Relaxed structures from a DFT study of these cases:
- N on O's site near the interface of amorphous SiO2 on amorphous InGaZnO4 (model 2)
- N on O's site with added H near the interface of amorphous SiO2 on amorphous InGaZnO4 (model 2)

They can include metastable forms and reference structures, such as a clean host or a free molecule. Learned potentials proposed many of the starting structures, and made any amorphous part.

A periodic cell (Ga20In20NO149Si35Zn20, charge +1), relaxed in r2SCAN:
245
Lattice="11 0 0 0 11 0 0 0 26.7144" pbc="T T T"
O 7.007 1.435 0.14
In 8.419 5.781 0.109
In 0.014 9.005 0.07
O 3.53 9.036 0.142
Zn 9.042 1.126 0.226
O 7.265 3.936 0.538
Zn 10.738 3.49 0.618
O 6.72 6.898 0.761
O 6.804 9.468 0.92
Zn 5.912 0.165 0.964
O 9.759 10.512 0.998
Ga 2.561 10.5 1.099
Zn 2.692 7.545 1.243
O 9.746 7.763 1.292
Zn 2.365 2.542 1.73
O 3.979 6.228 1.735
O 4.25 0.014 1.789
O 9.557 2.375 1.795
O 1.465 9.154 1.824
O 1.03 4.064 2.023
O 9.089 5.301 2.121
O 1.642 0.83 2.154
In 8.5 9.182 2.259
Zn 10.581 0.697 2.435
Zn 10.723 6.522 2.362
In 7.912 3.41 2.58
In 5.754 6.626 2.622
O 3.498 3.292 3.044
O 1.495 6.814 2.964
In 2.848 5.232 3.213
O 6.61 1.963 3.33
Ga 4.579 10.22 3.448
O 7.493 7.6 3.493
O 8.951 10.749 3.549
Ga 1.636 8.567 3.646
O 6.775 5.034 3.691
O 3.539 8.722 3.745
In 0.072 3.585 3.798
O 6.373 10.127 3.777
Ga 8.522 5.942 3.868
Zn 4.841 2.364 4.02
Zn 1.935 0.799 4.236
O 0.181 1.611 4.253
Ga 7.372 0.627 4.386
O 9.156 4.017 4.413
O 3.868 0.593 4.464
O 4.476 6.221 4.471
O 10.083 6.705 4.473
O 0.936 9.976 4.642
Zn 10.125 0.06 5.13
O 1.543 4.63 5.101
Zn 6.902 8.633 5.148
Ga 5.784 5.12 5.384
Ga 3.725 7.681 5.476
O 8.643 1.276 5.614
O 4.622 3.601 5.645
O 1.793 7.737 5.594
O 5.045 8.959 6.001
Ga 2.79 3.594 6.097
O 6.176 0.912 6.162
In 0.255 6.317 6.179
O 6.702 6.723 6.237
O 8.319 9.463 6.205
O 2.377 1.784 6.27
In 9.037 3.159 6.406
In 4.317 0.031 6.465
O 7.095 4.207 6.473
Ga 1.108 9.439 6.497
O 10.979 10.924 6.934
O 9.62 5.203 7.108
O 3.946 6.643 7.072
Zn 7.833 0.25 7.214
Zn 6.116 2.631 7.204
O 2.708 9.903 7.254
Ga 0.907 1.432 7.382
Ga 7.826 5.772 7.383
O 10.841 2.914 7.5
Zn 5.536 7.698 7.54
O 10.967 8.306 7.584
Ga 9.142 8.767 7.66
O 2.725 4.105 7.86
O 7.955 2.085 8.066
Ga 2.915 5.912 8.369
O 1.025 6.115 8.437
O 4.463 0.639 8.54
O 8.59 7.227 8.507
Zn 10.963 4.452 8.692
Zn 3.329 2.513 8.807
O 8.353 10.019 8.839
O 5.397 3.064 8.954
O 1.708 1.355 9.059
O 7.013 5.43 9.084
O 5.408 8.728 9.083
In 3.555 9.797 9.161
Ga 0.766 7.843 9.475
O 2.668 7.874 9.58
Ga 8.46 2.492 9.737
Ga 5.554 4.63 9.89
O 4.045 5.709 9.854
Ga 8.583 6.018 9.992
Zn 9.802 10.571 10.018
O 9.217 4.154 10.052
O 0.5 9.661 10.087
O 9.92 1.468 10.175
In 7.002 9.01 10.323
In 5.181 1.357 10.426
Ga 0.675 1.939 10.421
O 0.963 3.76 10.726
O 3.679 2.79 10.79
O 10.323 5.995 10.924
O 3.509 10.768 11.039
O 7.232 2.12 11.095
Ga 3.74 7.168 11.085
O 7.941 7.261 11.223
N 0.043 7.21 11.256
O 6.034 10.641 11.356
Ga 2.648 4.032 11.561
O 8.64 9.932 11.582
O 5.908 4.824 11.704
Zn 10.317 4.247 11.769
In 1.615 10.231 11.753
O 5.344 7.896 11.868
O 0.849 1.16 12.074
O 2.85 5.819 12.191
O 2.813 8.446 12.24
In 9.568 8.29 12.377
In 7.512 0.487 12.531
Zn 6.851 3.445 12.609
In 4.455 9.742 12.723
In 6.698 6.458 12.767
Zn 1.416 7.209 12.815
O 2.542 3.521 13.34
O 0.363 9.026 13.411
O 6.13 1.959 13.526
O 8.078 4.752 13.468
O 10.365 3.594 13.597
O 2.398 10.637 13.8
O 8.967 0.85 13.852
In 0.997 2.138 13.852
O 8.305 7.492 13.887
In 3.353 5.186 14.224
O 5.621 10.587 14.198
O 5.249 6.221 14.371
Si 1.153 9.945 14.539
Si 9.145 4.164 14.569
Si 5.57 1.101 14.791
O 2.044 6.655 14.935
O 0.129 0.138 14.989
Si 9.491 0.069 15.131
O 4.098 1.614 15.229
O 8.922 9.565 15.211
O 8.34 3.077 15.443
Si 8.187 8.148 15.376
O 4.015 8.24 15.561
O 1.602 2.597 15.695
O 9.78 5.172 15.689
Si 5.286 7.245 15.664
O 6.597 8.158 15.69
O 1.498 9.075 15.84
Si 2.491 7.82 16.004
O 6.555 1.272 16.077
Si 3.12 2.513 16.136
O 3.831 4.081 16.132
O 9.127 0.8 16.511
Si 7.971 1.924 16.518
O 8.878 7.375 16.593
O 5.119 6.265 16.938
Si 9.366 5.917 17.089
Si 4.643 4.795 17.414
O 2.545 7.477 17.57
O 3.127 2.025 17.654
O 5.904 3.912 17.814
O 8.179 5.144 17.861
O 7.995 2.502 18.016
O 10.545 6.154 18.16
O 0.737 0.819 18.403
Si 7.373 3.901 18.511
O 3.648 4.865 18.654
Si 2.007 1.802 18.795
Si 2.571 7.926 19.138
O 1.395 3.212 19.283
O 9.87 9.798 19.253
O 2.974 9.471 19.375
Si 10.86 0.072 19.566
Si 10.854 6.556 19.716
O 1.128 7.54 19.728
O 2.908 1.087 19.937
O 3.648 7.079 19.973
O 7.339 3.939 20.114
Si 3.795 5.491 20.155
O 9.939 1.154 20.367
O 9.693 7.444 20.427
O 0.12 5.168 20.521
Si 2.577 10.603 20.485
Si 9.302 9.009 20.605
O 0.98 10.518 20.609
Si 1.26 4.017 20.682
O 5.246 5.29 20.76
O 2.65 4.782 21.034
O 7.714 9.066 20.972
Si 6.476 4.476 21.386
Si 9.413 0.601 21.81
O 1.006 2.89 21.811
O 9.847 9.99 21.835
O 7.791 0.549 21.914
O 3.232 10.457 21.925
O 5.856 3.253 22.238
Si 7.263 10.021 22.239
O 7.345 5.47 22.279
O 5.676 9.872 22.333
O 10.064 1.522 22.96
Si 4.409 10.601 23.005
Si 0.485 2.271 23.203
O 4.866 1.103 23.371
O 9.625 4.976 23.427
O 8.821 7.396 23.382
Si 8.267 5.872 23.544
Si 5.308 2.629 23.608
O 7.872 9.736 23.723
O 1.412 1.218 24.038
O 3.958 3.362 24.192
O 0.49 3.477 24.262
O 0.946 6.003 24.3
Si 8.884 8.657 24.398
O 3.884 9.899 24.354
Si 10.786 4.89 24.523
O 6.466 2.817 24.743
O 3.228 7.335 24.808
O 7.564 5.631 24.949
O 10.328 9.149 24.851
Si 2.07 6.365 25.406
Si 4.008 8.652 25.365
O 5.592 8.321 25.456
Si 1.228 1.255 25.664
Si 3.48 3.517 25.727
O 8.169 8.18 25.806
O 2.77 4.953 25.934
O 10.246 4.904 26.075
O 10.806 1.812 26.206
O 2.4 2.353 26.272
O 1.552 10.793 26.265
Si 6.391 2.901 26.366
O 1.324 7.135 26.617
Si 6.742 8.241 26.557
O 4.783 3.171 26.676

A periodic cell (Ga20In20NO149Si35Zn20, net moment 1 μB), relaxed in r2SCAN:
245
Lattice="11 0 0 0 11 0 0 0 26.7144" pbc="T T T"
In 10.995 9.048 0.043
In 8.436 5.843 0.117
Zn 9.038 1.177 0.243
O 7.004 1.493 0.161
O 3.518 9.06 0.15
Zn 10.743 3.53 0.599
O 7.252 3.999 0.553
O 6.722 6.952 0.735
O 6.795 9.527 0.898
Zn 5.918 0.231 1.019
O 9.749 10.55 0.987
Ga 2.546 10.522 1.106
Zn 2.666 7.566 1.238
O 9.718 7.795 1.24
Zn 2.376 2.524 1.729
O 3.968 6.241 1.655
O 4.234 0.064 1.79
O 9.565 2.425 1.798
O 1.433 9.177 1.808
O 1.05 4.061 1.992
O 9.112 5.332 2.097
O 1.629 0.838 2.164
In 8.488 9.233 2.248
Zn 10.717 6.589 2.339
Zn 10.572 0.709 2.458
In 7.903 3.447 2.584
In 5.73 6.658 2.571
O 3.578 3.321 2.925
O 1.501 6.832 2.932
In 2.85 5.226 3.143
O 6.617 1.987 3.331
O 7.488 7.648 3.429
Ga 4.579 10.267 3.454
O 8.946 10.803 3.54
O 6.77 5.072 3.625
Ga 1.647 8.597 3.634
In 0.045 3.578 3.74
O 3.557 8.753 3.668
O 6.381 10.195 3.747
Ga 8.503 5.99 3.832
Zn 4.835 2.384 4.003
O 0.153 1.623 4.245
Zn 1.915 0.821 4.296
Ga 7.37 0.676 4.432
O 9.159 4.078 4.4
O 4.46 6.248 4.371
O 10.077 6.782 4.385
O 3.869 0.622 4.492
O 0.921 10.005 4.627
O 1.561 4.605 5.021
Zn 6.937 8.692 5.097
Zn 10.081 0.064 5.159
Ga 5.743 5.148 5.322
Ga 3.756 7.707 5.413
O 1.835 7.788 5.509
O 8.647 1.348 5.645
O 4.582 3.634 5.566
O 5.056 9.006 5.929
In 0.314 6.304 5.995
Ga 2.777 3.578 6.09
O 6.72 6.758 6.063
O 8.341 9.574 6.131
O 6.191 0.961 6.21
O 2.315 1.783 6.252
In 9.045 3.24 6.424
O 7.057 4.233 6.391
In 4.337 0.04 6.499
Ga 1.102 9.467 6.478
O 10.982 10.956 6.932
O 9.598 5.301 7.032
O 4.094 6.618 6.952
O 2.714 9.865 7.249
Zn 7.864 0.362 7.296
Zn 6.161 2.693 7.252
Ga 7.798 5.832 7.265
Ga 0.861 1.483 7.419
O 10.872 3.029 7.502
Zn 5.628 7.749 7.452
O 10.902 8.338 7.517
Ga 9.072 8.843 7.626
O 2.864 4.033 7.864
O 1.26 6.12 7.916
O 8.023 2.222 8.134
Ga 3.08 5.869 8.253
O 8.298 7.363 8.373
O 4.432 0.615 8.563
Zn 0.056 4.642 8.569
Zn 3.315 2.416 8.848
O 8.319 10.084 8.831
O 5.418 3.06 8.995
O 7.129 5.297 8.966
O 5.418 8.756 8.992
O 1.653 1.312 9.074
Ga 0.635 7.604 9.197
In 3.542 9.705 9.166
O 2.491 7.8 9.607
O 4.184 5.811 9.749
Ga 8.559 2.525 9.85
Ga 8.669 5.992 9.816
O 10.559 6.205 9.842
Ga 5.64 4.666 9.864
O 9.96 1.363 10.119
Zn 9.683 10.477 10.179
In 5.3 1.35 10.385
O 9.13 4.185 10.431
In 6.943 8.874 10.356
Ga 0.679 1.871 10.512
O 0.012 9.001 10.466
O 3.671 2.584 10.822
O 1.016 3.7 10.767
O 3.307 10.588 11.012
O 7.305 1.965 11.134
Ga 3.637 7.081 11.157
O 8.072 7.102 11.165
O 5.926 10.584 11.328
Ga 2.697 3.843 11.626
Zn 10.598 4.759 11.61
O 8.516 9.733 11.649
O 6.027 4.726 11.668
O 5.402 7.821 11.775
In 1.504 9.889 11.774
O 0.852 0.959 12.085
O 3.076 5.582 12.143
In 9.694 8.069 12.295
O 2.835 8.277 12.372
In 7.424 0.298 12.611
Zn 7.023 3.358 12.572
In 6.743 6.383 12.714
In 4.37 9.666 12.69
N 10.664 6.222 12.832
O 0.164 9.183 13.334
O 2.507 3.416 13.415
O 6.168 1.948 13.564
O 8.081 4.631 13.645
O 10.41 3.371 13.822
In 1 1.938 13.89
O 8.161 7.52 13.862
O 2.342 10.525 13.901
O 8.856 0.643 13.988
O 5.619 10.552 14.12
In 3.429 5.118 14.151
O 5.273 6.177 14.343
Zn 0.355 5.887 14.532
Si 1.052 9.826 14.534
Si 9.165 3.958 14.651
Si 5.573 1.051 14.773
O 0.099 0.016 15.163
O 4.095 1.522 15.228
Si 9.458 10.912 15.26
O 2.038 6.217 15.391
Si 8.061 8.065 15.377
O 8.951 9.391 15.447
O 3.88 8.09 15.481
Si 5.232 7.204 15.623
O 1.62 2.504 15.733
O 8.358 3.022 15.682
O 9.919 5.078 15.747
O 6.474 8.205 15.707
O 1.288 8.726 15.703
O 6.523 1.161 16.096
Si 3.146 2.452 16.131
O 3.906 3.993 16.122
Si 2.428 7.668 16.084
O 9.079 0.668 16.634
Si 7.92 1.781 16.622
O 8.604 7.104 16.553
O 5.093 6.237 16.912
Si 9.358 5.822 17.14
Si 4.656 4.761 17.398
O 3.173 2.002 17.673
O 2.572 7.608 17.672
O 5.944 3.955 17.871
O 8.377 4.883 17.977
O 10.542 6.295 18.132
O 7.838 2.292 18.15
O 0.754 0.809 18.4
Si 7.383 3.766 18.591
O 3.641 4.873 18.627
Si 2.015 1.812 18.775
O 1.371 3.222 19.236
Si 2.587 7.975 19.243
O 9.877 9.805 19.255
O 3.012 9.503 19.523
Si 10.856 0.09 19.56
Si 10.851 6.609 19.716
O 1.128 7.584 19.8
O 2.885 1.141 19.97
O 3.65 7.07 20.032
Si 3.791 5.474 20.135
O 7.352 3.877 20.189
O 9.918 1.175 20.339
O 9.673 7.467 20.438
O 0.107 5.186 20.462
Si 1.237 4.023 20.638
Si 9.279 9.034 20.602
O 0.959 10.564 20.64
Si 2.557 10.675 20.557
O 5.24 5.25 20.737
O 2.633 4.767 21.003
O 7.686 9.099 20.951
Si 6.465 4.468 21.412
Si 9.382 0.635 21.783
O 0.964 2.905 21.773
O 9.812 10.023 21.829
O 7.759 0.588 21.874
O 3.185 10.59 22.012
Si 7.227 10.063 22.21
O 5.839 3.256 22.268
O 7.307 5.496 22.295
O 5.635 9.923 22.305
O 10.029 1.555 22.936
Si 4.402 10.65 23.048
Si 0.455 2.297 23.178
O 9.617 5.038 23.399
O 8.786 7.451 23.353
O 4.909 1.119 23.469
Si 8.252 5.922 23.538
Si 5.312 2.662 23.654
O 7.838 9.787 23.694
O 1.379 1.246 24.019
O 3.951 3.394 24.2
O 0.466 3.512 24.223
O 0.944 6.034 24.274
Si 8.862 8.716 24.369
O 3.87 9.92 24.373
Si 10.775 4.929 24.497
O 6.477 2.89 24.768
O 3.224 7.356 24.809
O 10.31 9.203 24.815
O 7.579 5.686 24.956
Si 2.055 6.393 25.397
O 5.581 8.352 25.446
Si 3.997 8.672 25.379
Si 1.212 1.282 25.65
Si 3.464 3.545 25.734
O 8.155 8.252 25.778
O 2.738 4.974 25.927
O 10.243 4.935 26.048
O 10.792 1.849 26.187
O 2.39 2.37 26.251
O 1.539 10.822 26.257
Si 6.384 2.957 26.391
Si 6.737 8.298 26.542
O 1.298 7.173 26.592
O 4.77 3.208 26.679

A periodic cell (Ga20In20NO149Si35Zn20, charge -1), relaxed in r2SCAN:
245
Lattice="11 0 0 0 11 0 0 0 26.7144" pbc="T T T"
In 8.413 5.816 0.109
In 10.998 9.041 0.062
Zn 9.028 1.164 0.248
O 6.994 1.466 0.161
O 3.516 9.061 0.155
O 7.246 3.974 0.539
Zn 10.724 3.522 0.617
O 6.708 6.936 0.734
O 6.809 9.517 0.905
O 9.751 10.547 0.995
Zn 5.927 0.218 1.067
Ga 2.543 10.524 1.121
Zn 2.663 7.567 1.25
O 9.723 7.8 1.261
Zn 2.353 2.533 1.744
O 3.965 6.241 1.662
O 4.228 0.061 1.806
O 9.538 2.413 1.789
O 1.433 9.177 1.817
O 1.025 4.061 2.008
O 9.089 5.328 2.092
O 1.621 0.841 2.172
In 8.496 9.233 2.266
Zn 10.708 6.575 2.351
Zn 10.562 0.723 2.468
In 7.892 3.444 2.592
In 5.723 6.662 2.582
O 3.583 3.336 2.9
O 1.499 6.832 2.924
In 2.849 5.234 3.168
O 6.599 1.983 3.328
O 7.481 7.649 3.43
Ga 4.563 10.272 3.478
O 8.935 10.822 3.544
O 6.756 5.07 3.626
Ga 1.641 8.591 3.648
O 3.549 8.755 3.676
O 6.37 10.205 3.744
In 0.046 3.606 3.782
Ga 8.491 5.984 3.842
Zn 4.816 2.393 4.005
O 0.141 1.637 4.244
Zn 1.899 0.832 4.319
Ga 7.355 0.685 4.45
O 9.14 4.077 4.402
O 4.451 6.261 4.379
O 10.078 6.763 4.377
O 3.853 0.631 4.509
O 0.907 10.014 4.623
O 1.56 4.619 5.028
Zn 6.92 8.696 5.096
Zn 10.063 0.086 5.172
Ga 5.728 5.152 5.33
Ga 3.747 7.715 5.436
O 4.557 3.647 5.548
O 1.829 7.791 5.506
O 8.634 1.378 5.651
O 5.049 9.021 5.937
In 0.275 6.335 6.046
O 6.711 6.754 6.047
Ga 2.766 3.6 6.115
O 8.331 9.593 6.1
O 6.181 0.967 6.218
O 2.295 1.804 6.262
O 7.03 4.235 6.403
In 4.321 0.054 6.522
In 9.044 3.268 6.455
Ga 1.077 9.49 6.473
O 10.979 10.991 6.935
O 9.555 5.331 7.024
O 4.099 6.631 6.967
O 2.695 9.861 7.25
Zn 7.869 0.39 7.307
Zn 6.167 2.693 7.274
Ga 7.766 5.837 7.29
Ga 0.846 1.522 7.447
O 10.859 8.321 7.423
O 10.876 3.084 7.529
Zn 5.647 7.758 7.458
Ga 9.033 8.837 7.6
O 2.895 4.06 7.877
O 1.246 6.117 7.928
O 8.03 2.244 8.145
Ga 3.069 5.909 8.28
O 8.174 7.412 8.364
O 4.408 0.604 8.585
Zn 0.008 4.672 8.714
O 8.319 10.108 8.801
Zn 3.314 2.446 8.874
O 5.419 3.034 9.011
O 7.147 5.257 8.993
O 5.407 8.744 9.009
O 1.642 1.364 9.1
Ga 0.641 7.662 9.165
In 3.532 9.684 9.166
O 2.546 7.732 9.557
O 10.478 6.353 9.749
O 4.198 5.77 9.764
Ga 8.553 2.565 9.871
Ga 5.652 4.631 9.895
Ga 8.653 6.015 9.864
O 9.946 1.39 10.136
Zn 9.722 10.484 10.118
O 0.224 9.233 10.209
In 6.962 8.88 10.338
In 5.281 1.338 10.423
O 9.223 4.212 10.389
Ga 0.646 1.956 10.519
O 3.672 2.614 10.838
O 0.992 3.772 10.797
O 3.355 10.527 11.038
O 7.296 2.002 11.145
Ga 3.677 7.063 11.111
O 7.933 7.098 11.168
O 5.959 10.57 11.327
Ga 2.679 3.869 11.646
O 8.591 9.7 11.603
O 5.97 4.714 11.708
In 1.466 10.029 11.731
O 5.302 7.847 11.819
Zn 10.507 4.74 11.872
O 0.886 1.064 12.099
O 3.043 5.627 12.191
O 2.699 8.216 12.328
In 9.606 7.988 12.416
In 7.465 0.283 12.573
Zn 6.985 3.36 12.641
In 4.329 9.639 12.749
In 6.688 6.383 12.767
N 10.684 6.317 12.864
Zn 1.392 6.972 13.057
O 0.244 9.223 13.324
O 2.562 3.405 13.428
O 6.156 1.889 13.546
O 10.269 3.383 13.643
O 8.008 4.718 13.631
O 2.456 10.502 13.826
O 8.908 0.622 13.915
In 0.909 2.099 13.889
O 8.003 7.656 13.879
O 5.631 10.502 14.139
In 3.439 5.09 14.237
O 5.258 6.264 14.406
Si 1.135 9.905 14.511
Si 9.154 4.069 14.613
Si 5.591 1.003 14.781
O 0.162 0.106 15.08
O 2.178 6.469 15.123
Si 9.518 10.941 15.21
O 4.122 1.497 15.256
Si 8.098 8.108 15.424
O 9.016 9.428 15.444
O 8.288 3.006 15.507
O 3.992 8.27 15.616
O 1.624 2.488 15.737
Si 5.264 7.27 15.712
O 9.864 4.969 15.793
O 1.402 8.909 15.751
O 6.543 8.209 15.9
Si 2.492 7.763 16.042
O 6.562 1.122 16.088
Si 3.148 2.421 16.131
O 3.893 3.977 16.141
Si 7.955 1.822 16.537
O 8.748 7.143 16.525
O 9.148 0.739 16.562
O 5.058 6.239 16.952
Si 9.395 5.796 17.099
Si 4.649 4.752 17.411
O 2.526 7.541 17.636
O 3.165 1.975 17.676
O 5.933 3.927 17.856
O 8.306 4.998 17.993
O 7.914 2.363 18.062
O 10.559 6.217 18.153
O 0.745 0.796 18.406
Si 7.393 3.8 18.55
O 3.64 4.822 18.651
Si 2.012 1.791 18.781
Si 2.568 7.933 19.197
O 1.379 3.199 19.259
O 9.863 9.79 19.26
O 2.99 9.468 19.474
Si 10.851 0.069 19.56
Si 10.849 6.569 19.712
O 1.127 7.549 19.803
O 2.881 1.103 19.969
O 3.646 7.05 19.999
Si 3.791 5.458 20.14
O 7.331 3.841 20.16
O 9.922 1.154 20.352
O 9.679 7.443 20.442
O 0.11 5.163 20.501
Si 2.553 10.627 20.529
Si 9.284 9.006 20.605
O 0.955 10.528 20.632
Si 1.244 4.007 20.655
O 5.242 5.253 20.752
O 2.64 4.755 21.023
O 7.691 9.073 20.966
Si 6.47 4.446 21.39
Si 9.39 0.61 21.793
O 0.979 2.883 21.789
O 9.816 9.998 21.837
O 7.766 0.563 21.891
O 3.192 10.519 21.98
Si 7.237 10.037 22.223
O 5.838 3.245 22.263
O 7.331 5.461 22.274
O 5.646 9.898 22.324
O 10.035 1.533 22.945
Si 4.393 10.622 23.032
Si 0.46 2.279 23.188
O 4.874 1.108 23.43
O 9.626 5.015 23.405
O 8.79 7.424 23.359
Si 8.257 5.892 23.529
Si 5.299 2.642 23.64
O 7.847 9.761 23.708
O 1.38 1.227 24.031
O 3.945 3.379 24.2
O 0.471 3.495 24.234
O 0.95 6.019 24.285
Si 8.867 8.685 24.378
O 3.86 9.909 24.367
Si 10.781 4.913 24.506
O 6.464 2.845 24.761
O 3.232 7.346 24.822
O 10.313 9.173 24.829
O 7.568 5.653 24.94
Si 2.06 6.383 25.407
Si 3.997 8.671 25.385
O 5.584 8.362 25.453
Si 1.208 1.273 25.662
Si 3.461 3.531 25.735
O 8.156 8.215 25.784
O 2.745 4.964 25.931
O 10.238 4.925 26.053
O 10.787 1.84 26.193
O 2.383 2.364 26.256
O 1.536 10.815 26.269
Si 6.377 2.927 26.385
O 1.302 7.165 26.598
Si 6.739 8.288 26.551
O 4.767 3.188 26.675

A periodic cell (Ga20In20NO149Si35Zn20, charge +4, net moment 1 μB), relaxed in r2SCAN:
245
Lattice="11 0 0 0 11 0 0 0 26.7144" pbc="T T T"
In 8.357 5.745 0.009
In 0.012 9.033 0.044
Zn 9.019 1.198 0.21
O 6.994 1.449 0.191
O 3.53 9.042 0.155
Zn 10.774 3.526 0.512
O 7.236 3.935 0.53
O 6.701 6.874 0.748
Zn 5.859 0.123 0.861
O 6.765 9.446 0.9
O 9.711 10.584 1.039
Ga 2.559 10.498 1.084
Zn 2.666 7.549 1.189
O 9.742 7.872 1.29
Zn 2.403 2.524 1.649
O 3.922 6.219 1.696
O 4.239 0.04 1.787
O 9.625 2.445 1.839
O 1.452 9.158 1.806
O 1.076 4.08 1.921
O 9.083 5.343 2.033
O 1.63 0.835 2.16
Zn 10.719 6.556 2.232
In 8.431 9.188 2.257
Zn 10.591 0.683 2.454
In 7.896 3.442 2.535
In 5.689 6.647 2.573
O 1.438 6.808 3.001
O 3.424 3.247 3.082
In 2.796 5.207 3.134
O 6.629 2.039 3.402
O 7.409 7.644 3.447
Ga 4.598 10.237 3.435
O 9.02 10.788 3.514
In 0.003 3.493 3.577
O 6.76 5.065 3.62
Ga 1.63 8.585 3.603
Ga 8.474 6.008 3.733
O 3.537 8.743 3.734
O 6.408 10.178 3.779
Zn 4.83 2.388 4
Zn 1.958 0.84 4.243
O 0.161 1.578 4.242
O 9.969 6.872 4.327
Ga 7.325 0.684 4.443
O 9.191 4.074 4.354
O 4.447 6.216 4.446
O 3.895 0.6 4.479
O 0.931 9.984 4.627
O 1.507 4.594 5.006
Zn 6.92 8.65 5.149
Zn 10.104 10.982 5.159
Ga 5.794 5.137 5.315
Ga 3.727 7.685 5.442
O 8.67 1.242 5.635
O 1.775 7.738 5.58
O 4.63 3.628 5.656
In 0.259 6.24 5.773
Ga 2.78 3.613 6.04
O 5.054 8.966 5.976
O 6.22 0.935 6.202
O 2.36 1.812 6.246
O 6.696 6.747 6.183
O 8.4 9.482 6.155
In 9.084 3.183 6.317
O 7.162 4.236 6.366
In 4.354 0.029 6.466
Ga 1.153 9.458 6.46
O 0.003 10.946 6.914
O 9.728 5.261 6.964
O 3.89 6.696 7.082
Zn 6.145 2.717 7.162
Ga 7.899 5.807 7.241
Zn 7.857 0.321 7.287
O 2.727 9.924 7.269
Ga 0.909 1.46 7.378
O 10.815 2.922 7.509
Zn 5.529 7.682 7.516
O 0.009 8.4 7.604
Ga 9.159 8.801 7.656
O 2.614 4.126 7.819
O 7.999 2.234 8.083
Ga 2.904 5.891 8.364
O 8.654 7.198 8.43
O 4.47 0.71 8.536
Zn 0.049 4.53 8.501
O 1.065 6.146 8.733
Zn 3.298 2.534 8.78
O 8.347 10.05 8.821
O 5.356 3.157 8.87
O 6.96 5.435 8.919
O 5.453 8.778 9.016
O 1.692 1.339 9.064
In 3.639 9.861 9.171
Ga 0.812 7.933 9.255
O 2.606 8.076 9.721
Ga 8.533 2.667 9.755
Ga 5.518 4.695 9.85
O 4.054 5.832 9.829
Ga 8.38 6.049 9.904
Zn 9.677 10.668 10.104
O 9.938 1.554 10.162
O 9.314 4.428 10.184
In 5.277 1.512 10.356
In 6.926 9.075 10.373
Ga 0.717 1.928 10.474
O 0.045 9.223 10.457
O 3.716 2.874 10.74
O 0.959 3.739 10.843
O 7.288 2.219 11.085
O 3.392 10.696 11.068
Ga 3.729 7.177 11.161
O 8.064 7.294 11.191
O 5.952 10.771 11.297
O 10.776 6.792 11.416
Ga 2.652 4.007 11.643
O 6.087 4.902 11.599
O 8.503 9.98 11.607
In 1.558 10.05 11.748
O 5.394 7.975 11.83
Zn 10.334 4.194 11.913
O 0.824 1.015 12.06
O 3.018 5.752 12.284
N 0.152 6.083 12.391
O 2.819 8.343 12.388
In 9.556 8.431 12.404
In 7.392 0.537 12.603
Zn 6.928 3.509 12.632
In 4.402 9.8 12.749
In 6.751 6.505 12.771
Zn 1.679 7.112 13.35
O 2.592 3.416 13.378
O 8.235 4.748 13.426
O 0.365 8.868 13.43
O 6.082 2.082 13.56
O 10.397 3.414 13.676
O 8.961 0.793 13.818
O 2.365 10.556 13.8
In 1.053 1.995 13.87
O 8.33 7.51 13.851
O 5.707 10.662 14.103
In 3.502 5.005 14.318
O 5.313 6.197 14.346
Si 9.207 4.1 14.608
Si 1.141 9.849 14.565
Si 5.577 1.145 14.808
O 0.117 0.046 14.968
Si 9.473 0.048 15.125
O 2.212 6.498 15.14
O 8.93 9.538 15.206
O 4.076 1.508 15.263
O 8.283 3.075 15.433
Si 8.224 8.111 15.381
O 4.075 8.226 15.579
O 1.617 2.503 15.714
O 9.857 5.093 15.722
Si 5.33 7.2 15.669
O 6.64 8.111 15.694
O 1.514 8.938 15.82
O 6.56 1.263 16.086
Si 2.595 7.777 16.127
Si 3.118 2.41 16.202
O 3.881 3.959 16.184
O 9.139 0.807 16.488
Si 7.975 1.923 16.534
O 8.951 7.316 16.545
O 5.118 6.185 16.898
Si 9.414 5.868 17.105
Si 4.652 4.742 17.467
O 3.114 1.939 17.715
O 2.653 7.532 17.687
O 8.188 5.122 17.839
O 5.911 3.886 17.91
O 8.02 2.489 18.028
O 10.564 6.133 18.191
O 0.704 0.777 18.433
Si 7.41 3.888 18.543
O 3.603 4.885 18.648
Si 1.962 1.766 18.842
O 1.354 3.197 19.271
Si 2.587 7.934 19.27
O 9.822 9.768 19.276
O 2.998 9.469 19.52
Si 10.814 0.038 19.594
Si 10.851 6.553 19.75
O 1.107 7.558 19.757
O 2.838 1.093 20.024
O 7.427 3.933 20.142
O 3.616 7.037 20.108
Si 3.777 5.443 20.18
O 9.889 1.125 20.384
O 9.666 7.417 20.453
O 0.135 5.169 20.555
Si 9.253 8.978 20.625
O 0.921 10.484 20.65
Si 2.518 10.61 20.58
Si 1.241 3.987 20.683
O 5.258 5.209 20.686
O 7.659 9.028 20.979
O 2.66 4.689 21.054
Si 6.51 4.485 21.366
Si 9.351 0.577 21.822
O 0.949 2.854 21.799
O 7.729 0.526 21.924
O 9.777 9.962 21.868
O 3.123 10.499 22.045
O 7.328 5.566 22.213
Si 7.184 10.001 22.217
O 5.923 3.282 22.268
O 5.592 9.873 22.3
O 10.003 1.497 22.979
Si 4.375 10.629 23.028
Si 0.426 2.247 23.185
O 4.873 1.123 23.372
O 9.59 4.968 23.374
O 8.879 7.408 23.404
Si 8.256 5.9 23.481
Si 5.321 2.643 23.599
O 7.753 9.695 23.725
O 1.365 1.202 24.03
O 3.967 3.383 24.179
O 0.446 3.462 24.25
O 0.914 6.008 24.266
Si 8.827 8.686 24.388
O 3.906 9.955 24.42
Si 10.755 4.889 24.46
O 6.457 2.801 24.766
O 3.171 7.369 24.809
O 7.509 5.633 24.867
O 10.23 9.292 24.882
Si 2.028 6.367 25.377
Si 3.989 8.66 25.36
O 5.559 8.274 25.451
Si 1.198 1.248 25.642
Si 3.458 3.527 25.696
O 8.151 8.148 25.802
O 2.73 4.955 25.914
O 10.207 4.923 26.019
O 10.781 1.809 26.214
O 2.378 2.346 26.251
O 1.507 10.789 26.279
Si 6.348 2.894 26.371
Si 6.717 8.211 26.534
O 1.268 7.13 26.604
O 4.742 3.171 26.686
